Relaxed structures from a DFT study of these cases:
- Mo(CO)6 adsorbed on a full inhibitor layer of pivalic acid (bound by tBuCOOH + OH* → C5H9O2* + H2O; 3.6 per nm²) on amorphous Al2O3 with 7.2 OH per nm²
- the reaction [C5H9O2]* + Mo(CO)6 → [C5H9O2]Mo(CO)5* + CO at a full inhibitor layer of pivalic acid (bound by tBuCOOH + OH* → C5H9O2* + H2O; 3.6 per nm²) on amorphous Al2O3 with 7.2 OH per nm²
- the reaction Mo(CO)6 → Mo(CO)5* + CO at a full inhibitor layer of pivalic acid (bound by tBuCOOH + OH* → C5H9O2* + H2O; 3.6 per nm²) on amorphous Al2O3 with 7.2 OH per nm²
- Mo(CO)6 adsorbed on a full inhibitor layer of pivalic acid (bound by tBuCOOH + OH* → C5H9O2* + H2O; 3.6 per nm²), less one molecule per cell, on amorphous Al2O3 with 7.2 OH per nm²
- the reaction [C5H9O2]* + Mo(CO)6 → [C5H9O2]Mo(CO)5* + CO at a full inhibitor layer of pivalic acid (bound by tBuCOOH + OH* → C5H9O2* + H2O; 3.6 per nm²), less one molecule per cell, on amorphous Al2O3 with 7.2 OH per nm²
- the reaction Mo(CO)6 → Mo(CO)5* + CO at a full inhibitor layer of pivalic acid (bound by tBuCOOH + OH* → C5H9O2* + H2O; 3.6 per nm²), less one molecule per cell, on amorphous Al2O3 with 7.2 OH per nm²

They can include metastable forms and reference structures, such as a clean host or a free molecule. Learned potentials proposed many of the starting structures, and made any amorphous part.

A slab (Al36C26H46MoO71), relaxed in r2SCAN+rVV10 with the first 52 atoms held:
180
Lattice="10.3634 0 0 -0.0736 10.699 0 0 0 32.5" pbc="T T F"
H 0.559 4.656 6
H 9.607 0.713 6.199
H 5.632 10.403 6.731
O 0.467 5.129 6.829
O 9.748 10.666 6.761
H 9.216 6.821 7.071
O 5.081 10.394 7.52
H 5.85 3.325 7.611
H 1.074 0.032 7.696
O 8.667 6.339 7.703
O 9.895 2.857 7.856
O 7.309 9.059 7.923
O 7.394 1.112 8.008
O 5.21 2.731 8.013
O 2.407 3.369 8.13
Al 9.449 4.684 8.081
Al 1.776 5.05 8.104
O 2.843 6.349 8.106
Al 8.641 10.293 8.097
O 1.708 0.529 8.281
Al 1.059 2.227 8.485
Al 5.694 1.061 8.626
O 7.882 4.029 8.639
O 9.609 8.793 8.656
Al 8.473 2.212 8.85
Al 5.698 9.097 8.78
Al 8.071 7.672 8.858
O 3.776 9.044 9.201
Al 3.864 3.176 9.336
O 0.419 4.942 9.326
O 9.387 0.712 9.424
Al 3.141 7.388 9.432
O 4.031 1.361 9.509
O 6.329 7.542 9.528
Al 2.936 10.63 9.5
O 5.972 10.427 9.972
Al 6.879 4.149 10.114
O 0.801 2.328 10.245
O 5.134 4.168 10.174
Al 10.305 8.272 10.16
O 1.593 7.613 10.329
O 9.011 7.104 10.36
O 7.605 2.534 10.503
O 2.728 4.054 10.619
Al 0.226 0.58 10.739
O 4.096 6.629 10.674
Al 0.954 4.024 10.781
O 1.936 10.629 10.955
O 7.274 5.504 11.122
Al 5.875 6.843 11.183
O 9.971 9.604 11.252
Al 4.009 4.947 11.604
Al 5.89 10.123 11.646
Al 8.877 5.957 11.716
O 10.071 4.603 11.951
Al 8.046 1.804 12.114
Al 1.997 7.293 12.081
O 9.768 1.298 12.239
O 6.398 8.432 12.182
O 4.398 10.507 12.544
O 6.902 0.53 12.588
O 2.481 5.66 12.552
O 5.238 5.967 12.61
O 0.283 7.467 12.67
Al 2.541 10.402 12.668
O 4.482 3.581 12.798
Al 10.104 9.17 12.896
O 2.74 8.544 13.078
O 2.328 1.436 13.219
O 7.601 3.128 13.166
O 8.649 6.021 13.546
O 0.883 10.244 13.554
Al 3.522 2.504 13.791
Al 6 3.307 13.766
Al 9.737 4.436 13.794
Al 7.098 8.45 13.846
Al 0.436 1.233 13.851
O 8.855 8.672 14.032
Al 5.407 0.149 14.081
O 0.219 2.958 14.305
Al 2.303 5.378 14.276
Al 5.152 6.132 14.307
O 5.086 1.853 14.476
Al 10.043 7.095 14.452
O 0.616 5.573 14.553
H 1.596 3.344 14.742
O 2.582 3.693 14.776
O 6.524 7.111 14.806
O 6.707 9.908 14.797
O 9.122 1.028 14.865
O 5.993 4.674 14.9
O 3.517 6.55 14.854
Al 2.864 8.329 14.959
O 4.078 9.752 15.018
Al 7.56 5.584 15.202
O 1.031 8.118 15.212
O 8.72 4.242 15.301
Al 8.255 10.366 15.604
O 1.395 1.069 15.698
Al 9.225 2.612 15.684
H 0.569 8.757 15.815
O 9.055 6.791 16.035
H 4.445 9.684 15.962
H 3.646 0.796 16.528
O 9.501 9.491 16.472
C 1.172 1.658 16.774
O 3.021 8.147 16.836
O 0.132 2.384 16.989
H 3.863 2.48 17.029
O 7.869 2.471 16.974
O 7.508 5.796 17.139
O 7.536 0.287 17.172
C 8.626 6.367 17.174
H 0.982 6.256 17.335
C 3.571 1.482 17.365
O 4.909 9.196 17.384
H 9.513 9.7 17.405
C 7.535 1.457 17.649
H 4.997 5.718 17.593
C 4.056 8.32 17.59
H 0.22 4.684 17.662
H 3.228 5.743 17.681
H 1.838 10.017 17.807
C 2.153 1.483 17.925
H 4.27 1.15 18.132
C 0.412 5.679 18.065
C 4.143 5.924 18.243
H 0.129 8.304 18.263
C 9.467 6.397 18.43
C 1.838 0.115 18.548
H 2.23 3.558 18.549
H 6.687 3.732 18.758
C 4.191 7.362 18.778
H 6.348 7.507 18.821
C 9.778 7.813 18.92
H 0.836 0.1 18.988
C 2.007 2.579 18.974
H 1.009 5.569 18.972
H 8.874 8.419 19.012
C 7.227 1.649 19.126
H 5.311 2.676 19.055
H 4.189 5.222 19.08
H 5.69 0.107 19.23
H 8.504 4.627 19.216
H 2.073 7.563 19.218
H 9.118 2.737 19.342
C 6.341 2.88 19.342
H 2.487 10.608 19.34
H 1 2.61 19.388
C 8.749 5.635 19.538
C 5.507 7.597 19.507
H 9.244 1.001 19.633
C 6.608 0.399 19.737
C 3.024 7.605 19.741
H 7.219 10.251 19.666
C 8.608 1.878 19.771
H 2.717 2.395 19.785
H 7.823 6.128 19.831
H 10.227 7.735 19.911
H 5.536 8.59 19.955
H 3.115 8.582 20.222
H 5.618 6.855 20.303
H 6.349 3.152 20.401
H 9.405 5.575 20.407
H 3.027 6.841 20.524
H 6.391 0.58 20.792
H 8.475 2.039 20.844
O 9.717 9.895 21.556
O 3.779 0.468 21.674
O 0.562 3.758 21.827
C -0.017 10.588 22.21
C 2.851 0.694 22.299
C 0.783 2.779 22.371
Mo 1.192 1.073 23.447
C 9.894 1.435 24.6
C 1.548 10.114 24.577
C 2.335 2.211 24.719
O 8.967 1.633 25.236
O 1.79 9.199 25.215
O 2.973 2.836 25.428

A slab (Al36C26H46MoO71), relaxed in r2SCAN+rVV10 with the first 52 atoms held:
180
Lattice="10.3634 0 0 -0.0736 10.699 0 0 0 32.5" pbc="T T F"
H 0.559 4.656 6
H 9.607 0.713 6.199
H 5.632 10.403 6.731
O 0.467 5.129 6.829
O 9.748 10.666 6.761
H 9.216 6.821 7.071
O 5.081 10.394 7.52
H 5.85 3.325 7.611
H 1.074 0.032 7.696
O 8.667 6.339 7.703
O 9.895 2.857 7.856
O 7.309 9.059 7.923
O 7.394 1.112 8.008
O 5.21 2.731 8.013
O 2.407 3.369 8.13
Al 9.449 4.684 8.081
Al 1.776 5.05 8.104
O 2.843 6.349 8.106
Al 8.641 10.293 8.097
O 1.708 0.529 8.281
Al 1.059 2.227 8.485
Al 5.694 1.061 8.626
O 7.882 4.029 8.639
O 9.609 8.793 8.656
Al 8.473 2.212 8.85
Al 5.698 9.097 8.78
Al 8.071 7.672 8.858
O 3.776 9.044 9.201
Al 3.864 3.176 9.336
O 0.419 4.942 9.326
O 9.387 0.712 9.424
Al 3.141 7.388 9.432
O 4.031 1.361 9.509
O 6.329 7.542 9.528
Al 2.936 10.63 9.5
O 5.972 10.427 9.972
Al 6.879 4.149 10.114
O 0.801 2.328 10.245
O 5.134 4.168 10.174
Al 10.305 8.272 10.16
O 1.593 7.613 10.329
O 9.011 7.104 10.36
O 7.605 2.534 10.503
O 2.728 4.054 10.619
Al 0.226 0.58 10.739
O 4.096 6.629 10.674
Al 0.954 4.024 10.781
O 1.936 10.629 10.955
O 7.274 5.504 11.122
Al 5.875 6.843 11.183
O 9.971 9.604 11.252
Al 4.009 4.947 11.604
Al 5.892 10.123 11.646
Al 8.876 5.956 11.715
O 10.07 4.604 11.951
Al 8.048 1.803 12.114
Al 1.995 7.294 12.081
O 9.77 1.297 12.238
O 6.399 8.43 12.179
O 2.478 5.661 12.55
O 4.4 10.507 12.544
O 6.905 0.529 12.586
O 5.239 5.966 12.61
O 0.28 7.472 12.673
Al 2.543 10.402 12.668
O 4.482 3.582 12.801
Al 10.102 9.175 12.898
O 2.742 8.544 13.077
O 2.329 1.435 13.222
O 7.603 3.126 13.169
O 8.649 6.027 13.546
O 0.885 10.244 13.556
Al 3.522 2.504 13.793
Al 6.001 3.306 13.768
Al 9.735 4.436 13.794
Al 7.094 8.446 13.843
Al 0.436 1.233 13.853
O 8.852 8.689 14.043
Al 5.404 0.147 14.084
O 0.213 2.957 14.304
Al 2.302 5.377 14.274
Al 5.151 6.129 14.307
O 5.086 1.853 14.477
Al 10.049 7.095 14.453
O 0.615 5.571 14.551
H 1.593 3.343 14.742
O 2.578 3.692 14.774
O 6.523 7.109 14.808
O 6.704 9.903 14.792
O 9.124 1.017 14.856
O 5.994 4.673 14.902
O 3.517 6.547 14.851
Al 2.867 8.329 14.958
O 4.07 9.761 15.018
Al 7.559 5.584 15.206
O 1.036 8.115 15.214
O 8.717 4.242 15.301
Al 8.274 10.337 15.581
O 1.384 1.08 15.706
Al 9.207 2.603 15.675
H 0.57 8.755 15.818
O 9.051 6.794 16.025
H 4.443 9.69 15.962
H 3.64 0.829 16.545
O 9.526 9.483 16.471
C 1.15 1.666 16.781
O 3.039 8.14 16.832
O 7.835 2.447 16.944
O 0.104 2.385 16.992
H 3.811 2.525 17.024
O 7.526 5.789 17.149
O 7.55 0.256 17.156
C 8.643 6.362 17.17
H 1.014 6.397 17.289
C 3.545 1.524 17.373
O 4.928 9.194 17.363
H 9.569 9.759 17.386
C 7.509 1.429 17.62
H 0.338 4.774 17.557
H 4.973 5.662 17.615
C 4.083 8.311 17.574
H 3.206 5.756 17.688
H 1.88 10.023 17.801
C 2.127 1.495 17.934
C 0.485 5.761 17.999
H 4.25 1.225 18.146
C 4.123 5.913 18.254
H 0.093 8.34 18.321
C 9.509 6.39 18.409
C 1.836 0.115 18.541
H 2.183 3.561 18.598
H 6.39 7.445 18.748
H 6.769 3.738 18.754
C 4.227 7.357 18.762
H 1.099 5.646 18.893
C 9.747 7.806 18.947
H 0.826 0.073 18.958
C 1.967 2.571 19
H 5.323 2.765 18.982
H 8.818 8.376 19.024
H 5.582 0.118 19.114
C 7.169 1.62 19.09
H 8.679 4.531 19.14
H 4.135 5.225 19.105
C 6.354 2.898 19.308
H 2.126 7.603 19.278
H 0.96 2.585 19.418
H 9.114 2.593 19.386
H 2.463 10.629 19.359
C 8.853 5.542 19.496
C 5.57 7.556 19.455
H 9.135 0.842 19.626
C 6.472 0.397 19.674
H 7.062 10.231 19.654
C 8.545 1.749 19.773
H 2.677 2.376 19.81
H 7.898 5.957 19.816
C 3.101 7.663 19.755
H 10.177 7.721 19.947
H 5.636 8.544 19.908
H 5.682 6.806 20.244
H 3.219 8.665 20.175
H 6.345 3.147 20.371
H 9.523 5.502 20.357
H 3.135 6.947 20.578
H 6.199 0.599 20.713
H 8.389 1.879 20.845
O 1.9 4.814 21.299
O 0.57 0.463 21.782
C 1.394 4.192 22.111
C 0.525 1.417 22.407
O 7.977 4.015 22.57
C 9.008 3.669 22.918
Mo 0.5 3.096 23.596
C 2.352 2.567 24.306
O 3.385 2.286 24.7
C 0.527 4.751 24.809
C 9.968 2.007 25.092
O 0.549 5.668 25.489
O 9.467 1.402 25.92

A slab (Al36C26H46MoO71), relaxed in r2SCAN+rVV10 with the first 52 atoms held:
180
Lattice="10.3634 0 0 -0.0736 10.699 0 0 0 32.5" pbc="T T F"
H 0.559 4.656 6
H 9.607 0.713 6.199
H 5.632 10.403 6.731
O 0.467 5.129 6.829
O 9.748 10.666 6.761
H 9.216 6.821 7.071
O 5.081 10.394 7.52
H 5.85 3.325 7.611
H 1.074 0.032 7.696
O 8.667 6.339 7.703
O 9.895 2.857 7.856
O 7.309 9.059 7.923
O 7.394 1.112 8.008
O 5.21 2.731 8.013
O 2.407 3.369 8.13
Al 9.449 4.684 8.081
Al 1.776 5.05 8.104
O 2.843 6.349 8.106
Al 8.641 10.293 8.097
O 1.708 0.529 8.281
Al 1.059 2.227 8.485
Al 5.694 1.061 8.626
O 7.882 4.029 8.639
O 9.609 8.793 8.656
Al 8.473 2.212 8.85
Al 5.698 9.097 8.78
Al 8.071 7.672 8.858
O 3.776 9.044 9.201
Al 3.864 3.176 9.336
O 0.419 4.942 9.326
O 9.387 0.712 9.424
Al 3.141 7.388 9.432
O 4.031 1.361 9.509
O 6.329 7.542 9.528
Al 2.936 10.63 9.5
O 5.972 10.427 9.972
Al 6.879 4.149 10.114
O 0.801 2.328 10.245
O 5.134 4.168 10.174
Al 10.305 8.272 10.16
O 1.593 7.613 10.329
O 9.011 7.104 10.36
O 7.605 2.534 10.503
O 2.728 4.054 10.619
Al 0.226 0.58 10.739
O 4.096 6.629 10.674
Al 0.954 4.024 10.781
O 1.936 10.629 10.955
O 7.274 5.504 11.122
Al 5.875 6.843 11.183
O 9.971 9.604 11.252
Al 4.009 4.947 11.604
Al 5.889 10.122 11.646
Al 8.878 5.955 11.715
O 10.071 4.6 11.95
Al 8.045 1.805 12.114
Al 1.999 7.292 12.08
O 9.767 1.297 12.243
O 6.396 8.433 12.182
O 4.396 10.508 12.543
O 6.899 0.532 12.588
O 2.482 5.659 12.552
O 5.238 5.966 12.61
O 0.285 7.464 12.668
Al 2.54 10.402 12.669
O 4.481 3.58 12.797
Al 10.105 9.168 12.895
O 2.739 8.544 13.079
O 2.327 1.435 13.224
O 7.601 3.13 13.165
O 8.648 6.014 13.545
O 0.88 10.243 13.557
Al 3.521 2.505 13.792
Al 6 3.308 13.763
Al 9.734 4.432 13.794
Al 7.101 8.451 13.846
Al 0.435 1.232 13.857
O 8.856 8.658 14.021
Al 5.406 0.15 14.079
O 0.221 2.957 14.311
Al 2.301 5.378 14.276
Al 5.151 6.133 14.306
Al 10.039 7.094 14.448
O 5.086 1.854 14.476
O 0.613 5.572 14.551
H 1.594 3.343 14.742
O 2.581 3.693 14.776
O 6.524 7.112 14.804
O 6.707 9.91 14.795
O 9.119 1.034 14.882
O 5.992 4.674 14.899
O 3.515 6.55 14.854
Al 2.865 8.329 14.96
O 4.079 9.751 15.018
Al 7.559 5.583 15.199
O 1.029 8.118 15.214
O 8.717 4.239 15.304
Al 8.233 10.385 15.623
O 1.398 1.064 15.707
Al 9.235 2.617 15.702
H 0.574 8.751 15.823
O 9.055 6.787 16.029
H 4.453 9.679 15.959
H 3.657 0.796 16.536
O 9.461 9.487 16.487
C 1.183 1.659 16.781
O 3.024 8.147 16.837
O 0.151 2.396 16.996
H 3.875 2.479 17.037
O 7.899 2.484 17.019
O 7.508 5.797 17.136
O 7.497 0.309 17.173
C 8.629 6.362 17.168
H 0.998 6.321 17.324
C 3.582 1.481 17.373
O 4.923 9.179 17.377
H 9.418 9.614 17.434
H 0.273 4.722 17.602
H 4.992 5.704 17.592
C 4.064 8.311 17.587
C 7.533 1.469 17.673
H 3.222 5.738 17.676
H 1.859 10.015 17.818
C 2.163 1.483 17.932
C 0.44 5.709 18.035
H 4.281 1.15 18.14
C 4.138 5.915 18.24
H 0.095 8.32 18.306
C 9.478 6.383 18.418
C 1.847 0.115 18.555
H 2.236 3.558 18.555
H 6.693 3.728 18.817
C 4.194 7.352 18.775
H 6.353 7.475 18.817
H 1.038 5.586 18.94
C 9.754 7.793 18.946
H 0.838 0.099 18.979
C 2.016 2.579 18.981
H 5.314 2.672 19.103
H 4.178 5.212 19.077
H 8.835 8.374 19.058
H 5.679 0.105 19.233
C 7.227 1.638 19.153
H 8.562 4.571 19.151
H 2.079 7.582 19.218
H 1.01 2.608 19.396
H 9.126 2.709 19.396
C 6.346 2.87 19.389
H 2.485 10.615 19.36
C 8.779 5.573 19.506
C 5.513 7.577 19.503
H 9.239 0.966 19.647
C 6.601 0.381 19.742
C 3.031 7.605 19.74
H 7.206 10.23 19.653
C 8.608 1.844 19.804
H 2.728 2.397 19.792
H 7.84 6.034 19.81
H 10.206 7.699 19.935
H 5.553 8.57 19.948
H 3.137 8.578 20.227
H 5.618 6.835 20.3
H 9.436 5.505 20.374
H 6.359 3.127 20.452
H 3.023 6.837 20.519
H 6.388 0.544 20.8
H 8.475 1.98 20.881
O 9.775 9.858 21.524
O 3.81 0.511 21.714
O 0.553 3.722 21.865
C 0.023 10.549 22.197
C 2.871 0.703 22.335
C 0.778 2.744 22.408
Mo 1.193 1.031 23.47
C 9.863 1.344 24.589
C 1.56 10.06 24.579
C 2.293 2.163 24.785
O 8.918 1.517 25.205
O 1.804 9.134 25.201
O 2.908 2.786 25.517

A slab (Al36C26H46MoO71), relaxed in r2SCAN+rVV10 with the first 52 atoms held:
180
Lattice="10.3634 0 0 -0.0736 10.699 0 0 0 32.5" pbc="T T F"
H 0.559 4.656 6
H 9.607 0.713 6.199
H 5.632 10.403 6.731
O 0.467 5.129 6.829
O 9.748 10.666 6.761
H 9.216 6.821 7.071
O 5.081 10.394 7.52
H 5.85 3.325 7.611
H 1.074 0.032 7.696
O 8.667 6.339 7.703
O 9.895 2.857 7.856
O 7.309 9.059 7.923
O 7.394 1.112 8.008
O 5.21 2.731 8.013
O 2.407 3.369 8.13
Al 9.449 4.684 8.081
Al 1.776 5.05 8.104
O 2.843 6.349 8.106
Al 8.641 10.293 8.097
O 1.708 0.529 8.281
Al 1.059 2.227 8.485
Al 5.694 1.061 8.626
O 7.882 4.029 8.639
O 9.609 8.793 8.656
Al 8.473 2.212 8.85
Al 5.698 9.097 8.78
Al 8.071 7.672 8.858
O 3.776 9.044 9.201
Al 3.864 3.176 9.336
O 0.419 4.942 9.326
O 9.387 0.712 9.424
Al 3.141 7.388 9.432
O 4.031 1.361 9.509
O 6.329 7.542 9.528
Al 2.936 10.63 9.5
O 5.972 10.427 9.972
Al 6.879 4.149 10.114
O 0.801 2.328 10.245
O 5.134 4.168 10.174
Al 10.305 8.272 10.16
O 1.593 7.613 10.329
O 9.011 7.104 10.36
O 7.605 2.534 10.503
O 2.728 4.054 10.619
Al 0.226 0.58 10.739
O 4.096 6.629 10.674
Al 0.954 4.024 10.781
O 1.936 10.629 10.955
O 7.274 5.504 11.122
Al 5.875 6.843 11.183
O 9.971 9.604 11.252
Al 4.009 4.947 11.604
Al 5.903 10.116 11.641
Al 8.873 5.958 11.699
O 10.055 4.6 11.93
Al 8.047 1.803 12.109
Al 2.011 7.296 12.092
O 6.41 8.43 12.166
O 9.77 1.291 12.261
O 4.418 10.483 12.54
O 6.905 0.528 12.596
O 2.493 5.667 12.569
O 5.231 5.966 12.611
O 0.286 7.473 12.669
Al 2.561 10.403 12.69
O 4.498 3.547 12.751
Al 10.108 9.173 12.894
O 2.743 8.548 13.099
O 2.347 1.433 13.243
O 7.602 3.126 13.156
O 8.646 6.021 13.522
O 0.886 10.235 13.571
Al 5.988 3.315 13.739
Al 3.496 2.568 13.833
Al 9.714 4.456 13.756
Al 7.101 8.456 13.826
Al 0.47 1.211 13.862
O 8.847 8.694 14.024
Al 5.411 0.194 14.055
O 0.296 2.984 14.2
Al 2.312 5.361 14.306
Al 5.129 6.133 14.307
Al 10.046 7.088 14.432
O 5.089 1.873 14.494
O 0.603 5.561 14.526
H 1.201 3.288 14.576
O 2.666 3.752 14.806
O 6.536 7.096 14.752
O 6.665 9.901 14.797
O 9.118 1.059 14.911
O 5.99 4.677 14.882
O 3.502 6.622 14.874
Al 2.824 8.354 15.013
O 3.889 9.921 14.995
O 8.704 4.204 15.246
Al 7.553 5.579 15.173
O 1.002 8.124 15.214
Al 8.227 10.368 15.617
O 1.389 1.132 15.712
Al 9.108 2.609 15.773
H 0.546 8.726 15.853
H 3.799 10.293 15.885
O 9.041 6.755 15.976
H 5.337 8.181 16.335
O 9.417 9.449 16.513
C 1.156 1.797 16.743
O 0.143 2.579 16.879
H 3.822 5.916 16.926
O 2.883 8.459 16.938
H 3.909 1.488 16.951
O 7.87 2.463 17.115
O 7.588 5.691 17.123
C 8.706 6.263 17.123
O 7.451 0.292 17.168
H 0.833 5.222 17.317
H 1.008 6.987 17.291
C 5.609 8.213 17.38
H 3.024 10.635 17.385
H 6.609 7.798 17.478
H 9.379 9.574 17.463
C 3.308 0.958 17.697
C 7.452 1.429 17.721
H 5.331 5.48 17.744
H 5.657 9.262 17.674
H 2.777 3.692 17.881
C 4.38 6.002 17.854
C 0.69 6.139 17.892
C 2.002 1.671 17.98
C 3.31 8.233 18.143
C 9.598 6.284 18.333
C 4.623 7.459 18.268
H 5.203 2.716 18.482
H 0.95 10.51 18.55
H 3.873 0.902 18.624
C 2.261 3.045 18.594
H 9.25 4.18 18.628
H 3.812 5.497 18.639
H 1.322 6.092 18.78
H 10.067 8.372 18.758
C 1.15 0.826 18.933
H 1.332 3.525 18.895
H 6.568 3.711 18.97
H 5.435 0.01 19.098
H 0.183 1.296 19.095
C 6.959 1.585 19.149
C 9.405 7.588 19.127
H 8.37 7.938 19.126
O 2.698 8.666 19.137
C 6.019 2.798 19.199
C 9.202 5.099 19.21
H 2.888 2.932 19.481
H 8.19 5.207 19.602
H 6.952 10.178 19.634
C 6.314 0.304 19.666
H 8.786 2.676 19.692
H 6.14 6.89 19.655
C 5.188 7.427 19.677
H 1.656 0.751 19.892
H 9.896 5.022 20.049
C 8.171 1.859 20.056
H 5.369 8.425 20.072
H 8.783 0.966 20.167
H 5.591 2.879 20.2
H 9.684 7.393 20.162
H 4.528 6.893 20.358
H 6.015 0.453 20.704
H 7.798 2.127 21.046
C 0.491 9.483 21.248
O 9.772 9.865 21.331
C 1.861 6.874 21.522
Mo 2.407 8.847 21.507
C 3.182 0.059 21.566
O 1.59 5.76 21.571
O 3.6 1.124 21.675
C 0.507 2.533 21.967
C 4.2 8.332 22.332
O 0.556 1.887 22.888
O 5.131 8.095 22.958
C 1.904 9.016 23.381
O 1.597 9.121 24.487

A slab (Al36C25H46MoO70), relaxed in r2SCAN+rVV10 with the first 52 atoms held:
178
Lattice="10.3634 0 0 -0.0736 10.699 0 0 0 32.5" pbc="T T F"
H 0.559 4.656 6
H 9.607 0.713 6.199
H 5.632 10.403 6.731
O 0.467 5.129 6.829
O 9.748 10.666 6.761
H 9.216 6.821 7.071
O 5.081 10.394 7.52
H 5.85 3.325 7.611
H 1.074 0.032 7.696
O 8.667 6.339 7.703
O 9.895 2.857 7.856
O 7.309 9.059 7.923
O 7.394 1.112 8.008
O 5.21 2.731 8.013
O 2.407 3.369 8.13
Al 9.449 4.684 8.081
Al 1.776 5.05 8.104
O 2.843 6.349 8.106
Al 8.641 10.293 8.097
O 1.708 0.529 8.281
Al 1.059 2.227 8.485
Al 5.694 1.061 8.626
O 7.882 4.029 8.639
O 9.609 8.793 8.656
Al 8.473 2.212 8.85
Al 5.698 9.097 8.78
Al 8.071 7.672 8.858
O 3.776 9.044 9.201
Al 3.864 3.176 9.336
O 0.419 4.942 9.326
O 9.387 0.712 9.424
Al 3.141 7.388 9.432
O 4.031 1.361 9.509
O 6.329 7.542 9.528
Al 2.936 10.63 9.5
O 5.972 10.427 9.972
Al 6.879 4.149 10.114
O 0.801 2.328 10.245
O 5.134 4.168 10.174
Al 10.305 8.272 10.16
O 1.593 7.613 10.329
O 9.011 7.104 10.36
O 7.605 2.534 10.503
O 2.728 4.054 10.619
Al 0.226 0.58 10.739
O 4.096 6.629 10.674
Al 0.954 4.024 10.781
O 1.936 10.629 10.955
O 7.274 5.504 11.122
Al 5.875 6.843 11.183
O 9.971 9.604 11.252
Al 4.009 4.947 11.604
Al 5.903 10.117 11.641
Al 8.873 5.958 11.698
O 10.055 4.6 11.931
Al 8.049 1.802 12.108
Al 2.01 7.296 12.092
O 6.411 8.43 12.164
O 9.772 1.292 12.258
O 4.42 10.483 12.542
O 6.909 0.527 12.595
O 2.491 5.668 12.568
O 5.23 5.965 12.61
O 0.282 7.475 12.67
Al 2.562 10.403 12.69
O 4.498 3.547 12.752
Al 10.107 9.175 12.896
O 2.743 8.548 13.098
O 2.346 1.433 13.244
O 7.604 3.124 13.158
O 8.648 6.024 13.522
O 0.887 10.234 13.57
Al 5.988 3.313 13.74
Al 3.496 2.567 13.834
Al 9.714 4.456 13.756
Al 7.097 8.456 13.824
Al 0.471 1.21 13.862
O 8.844 8.711 14.034
Al 5.41 0.191 14.06
O 0.295 2.982 14.206
Al 2.313 5.36 14.306
Al 5.128 6.131 14.306
Al 10.05 7.086 14.434
O 5.088 1.872 14.495
O 0.604 5.559 14.526
H 1.199 3.287 14.582
O 6.535 7.095 14.749
O 2.666 3.752 14.807
O 6.665 9.898 14.799
O 9.124 1.051 14.897
O 5.99 4.676 14.88
O 3.502 6.621 14.873
Al 2.823 8.352 15.014
O 3.887 9.921 14.997
O 8.706 4.204 15.246
Al 7.553 5.578 15.171
O 1.003 8.121 15.211
Al 8.252 10.345 15.597
O 1.391 1.13 15.717
Al 9.1 2.601 15.761
H 0.54 8.726 15.849
H 3.796 10.29 15.888
O 9.037 6.76 15.972
H 5.331 8.174 16.326
O 9.458 9.45 16.504
C 1.145 1.784 16.752
O 0.121 2.553 16.888
H 3.823 5.909 16.927
O 2.88 8.458 16.936
H 3.899 1.496 16.952
O 7.84 2.449 17.079
O 7.581 5.696 17.116
C 8.698 6.269 17.119
O 7.489 0.266 17.165
H 0.813 5.216 17.313
H 1.001 6.979 17.289
C 5.602 8.215 17.371
H 9.463 9.64 17.443
H 3.029 10.641 17.4
H 6.606 7.809 17.471
C 3.306 0.967 17.705
C 7.455 1.41 17.701
H 5.335 5.479 17.742
H 5.642 9.265 17.658
H 2.744 3.704 17.852
C 4.383 5.998 17.853
C 0.678 6.133 17.889
C 1.996 1.673 17.988
C 3.304 8.222 18.141
C 9.587 6.289 18.33
C 4.622 7.458 18.263
H 5.218 2.716 18.463
H 3.876 0.923 18.63
C 2.25 3.058 18.58
H 9.212 4.189 18.624
H 3.819 5.494 18.641
H 1.02 10.498 18.638
H 1.31 6.081 18.776
H 10.073 8.371 18.756
H 1.319 3.53 18.889
C 1.16 0.839 18.966
H 6.584 3.702 18.961
H 5.435 0.004 19.09
H 0.167 1.266 19.076
C 6.966 1.573 19.129
C 9.401 7.596 19.121
H 8.37 7.958 19.107
O 2.684 8.638 19.137
C 6.031 2.79 19.183
C 9.179 5.108 19.208
H 2.893 2.962 19.458
H 8.81 2.644 19.649
H 8.17 5.229 19.603
H 6.149 6.907 19.649
H 6.952 10.167 19.62
C 6.317 0.296 19.653
C 5.189 7.431 19.672
H 1.638 0.846 19.942
C 8.185 1.842 20.029
H 9.873 5.026 20.045
H 5.355 8.43 20.07
H 8.782 0.942 20.153
H 5.602 2.868 20.184
H 9.666 7.399 20.159
H 4.536 6.885 20.35
H 6.024 0.448 20.692
H 7.821 2.132 21.017
C 0.482 9.458 21.248
O 9.771 9.859 21.336
O 1.521 5.712 21.541
C 1.808 6.822 21.502
Mo 2.385 8.785 21.51
C 3.102 10.692 21.585
O 3.605 1.052 21.697
C 4.167 8.237 22.338
O 5.088 7.98 22.97
C 1.879 8.932 23.384
O 1.563 9.017 24.489
